Relaxed surfaces of InVO4 (P2/c)

Miller indices refer to the conventional cell with roughly a = 4.7 Å, b = 5.6 Å, c = 4.9 Å, beta = 92.1°. A slab's termination, or an adsorbate's site, needn't be the most stable one. Unless it was free, the lattice is the bulk crystal's, which may come from another functional.

A (010) slab (4 In, 16 O and 4 V atoms), relaxed in PBEsol:
24
Lattice="4.734 0 0 -0.1796 4.9277 0 0 0 24.7443" pbc="T T F"
O 0.875 0.023 7.216
O 3.769 2.441 7.216
V -0.045 1.232 8.001
In 2.232 3.696 8.302
O 3.474 0.421 8.944
O 1.17 2.043 8.944
O 3.485 2.967 10.215
O 0.979 4.425 10.215
In 2.322 1.232 10.744
V -0.135 3.696 11.323
O 3.717 0.181 11.857
O 0.928 2.283 11.857
O 3.627 2.645 12.888
O 0.838 4.747 12.888
V -0.045 1.232 13.422
In 2.232 3.696 14
O 3.575 0.503 14.53
O 1.069 1.961 14.53
O 3.385 2.884 15.8
O 1.08 4.507 15.8
In 2.322 1.232 16.443
V -0.135 3.696 16.743
O 0.785 2.487 17.529
O 3.679 4.905 17.529

A (010) slab (4 In, 16 O and 4 V atoms), relaxed in PBEsol:
24
Lattice="4.734 0 0 -0.1796 4.9277 0 0 0 24.4291" pbc="T T F"
O 3.571 2.806 7.236
O 0.893 4.586 7.236
In 2.322 1.232 7.955
V -0.135 3.696 8.264
O 3.701 0.113 8.9
O 0.944 2.351 8.9
O 3.601 2.604 9.913
O 0.863 4.788 9.913
V -0.045 1.232 10.463
In 2.232 3.696 11.04
O 3.554 0.52 11.555
O 1.09 1.944 11.555
O 3.465 2.984 12.874
O 1 4.408 12.874
In 2.322 1.232 13.389
V -0.135 3.696 13.966
O 3.691 0.14 14.516
O 0.953 2.324 14.516
O 3.611 2.576 15.529
O 0.854 4.815 15.529
V -0.045 1.232 16.165
In 2.232 3.696 16.475
O 3.661 0.342 17.193
O 0.983 2.122 17.193

A (11-1) slab (8 In, 32 O and 8 V atoms), relaxed in PBEsol:
48
Lattice="6.71 0 0 -3.2131 6.6179 0 0 0 25.5107" pbc="T T F"
O -0.541 4.73 7.282
O 2.005 4.815 7.34
O 4.481 2.752 7.473
O 2.79 0.58 8.008
O 0.456 2.303 8.096
In 2.507 2.828 8.121
V 0.936 5.815 8.222
V -0.979 3.475 8.313
In 0.817 0.151 8.569
O 5.405 0.237 8.938
O -2.291 4.782 9.217
O 0.487 4.827 9.52
O -1.314 2.936 10.203
O 2.679 2.965 10.216
O 1.076 0.911 10.593
V 4.153 4.216 11.007
In 5.704 1.085 11.082
O 3.636 0.52 11.237
O 2.876 5.43 11.263
V 2.366 1.679 11.488
In 0.845 4.885 11.567
O -1.294 5 11.927
O 0.934 2.954 12.274
O 3.716 2.985 12.323
O 5.924 1.119 13.188
O 1.995 1.151 13.236
O 1.011 5.722 13.584
In -1.129 5.838 13.943
V 0.563 2.426 14.023
O 3.55 5.293 14.248
O -0.706 3.584 14.274
In 3.936 3.019 14.429
V 2.273 6.507 14.503
O 1.853 3.194 14.918
O 0.25 1.14 15.295
O 4.244 1.168 15.307
O -0.771 5.895 15.991
O 2.007 5.941 16.294
O 4.235 3.867 16.572
In 2.112 3.953 16.942
V 3.908 0.629 17.198
V -1.22 4.907 17.289
In 0.423 1.276 17.389
O 2.473 1.801 17.415
O 0.139 3.524 17.503
O 5.159 1.352 18.037
O -2.289 5.907 18.17
O 0.257 5.993 18.228

A (111) slab (8 In, 32 O and 8 V atoms), relaxed in PBEsol:
48
Lattice="6.9589 0 0 3.3426 6.5535 0 0 0 26.1573" pbc="T T F"
O 9.408 5.643 7.028
O 2.817 2.087 7.795
O 4.865 3.888 8.104
O 6.038 1.602 8.286
V 9.329 6.036 8.548
V 4.349 2.346 8.55
O 4.259 0.132 8.762
In 7.948 2.269 8.82
O 0.81 0 9.032
In 5.925 5.551 9.004
O 8.976 4.4 9.297
O 3.969 2.485 10.25
O 6.497 3.936 10.256
O 1.28 1.953 10.888
O 6.135 0.152 11.002
O 6.056 6.358 11.233
In 2.519 3.85 11.287
V 0.818 0.364 11.536
In 4.351 1.02 11.726
O 4.284 4.951 11.694
V 6.088 4.331 11.868
O 7.852 4.582 12.384
O 5.698 2.752 12.463
O 2.973 2.44 12.967
O 0.644 0.684 13.19
O 4.877 0.372 13.694
O 6.066 5.095 13.774
V 7.829 5.347 14.289
In 6.225 2.104 14.431
O 2.675 4.726 14.463
V 2.799 2.76 14.622
O 7.862 3.32 14.924
In 4.44 5.828 14.871
O 4.44 2.972 15.155
O 2.336 1.171 15.27
O 6.606 0.639 15.908
O 7.42 5.741 15.902
O 4.942 5.278 16.86
O 2.807 3.124 17.125
In 7.993 4.126 17.153
In 2.627 0.855 17.337
O 6.316 2.992 17.395
V 6.226 0.778 17.607
V 4.589 3.642 17.61
O 4.537 1.523 17.871
O 9.053 5.789 18.053
O 0.799 1.037 18.362
O 4.509 4.034 19.13

A (110) slab (6 In, 24 O and 6 V atoms), relaxed in PBEsol:
36
Lattice="4.931 0 0 0.1724 7.3547 0 0 0 24.6053" pbc="T T F"
O 1.301 5.131 6.902
O 1.689 1.926 7.031
V 1.183 3.529 7.63
In 1.534 7.206 7.574
O 4.497 3.247 7.938
O 3.391 6.54 8.21
O 1.921 3.768 9.189
O 0.321 0.198 9.327
In 3.736 2.858 9.839
V 3.885 6.571 9.83
O 2.756 1.045 10.068
O 4.496 4.959 10.074
O 2.369 6.287 10.859
O 0.564 2.344 10.951
V 1.257 0.766 11.1
In 1.292 4.546 11.245
O 4.865 7.129 11.559
O 3.022 3.461 11.887
O 1.909 0.851 12.718
O 0.239 4.537 13.046
In 3.811 7.121 13.36
V 3.674 3.546 13.506
O 4.367 1.967 13.655
O 2.734 5.379 13.746
O 2.175 3.266 14.537
O 0.608 6.707 14.531
In 1.195 1.454 14.766
V 1.219 5.095 14.775
O 4.61 4.114 15.279
O 3.01 0.544 15.417
O 1.712 5.126 16.395
O 0.434 1.065 16.668
V 3.748 0.783 16.975
In 3.569 4.46 17.032
O 3.242 2.385 17.574
O 3.802 6.535 17.703
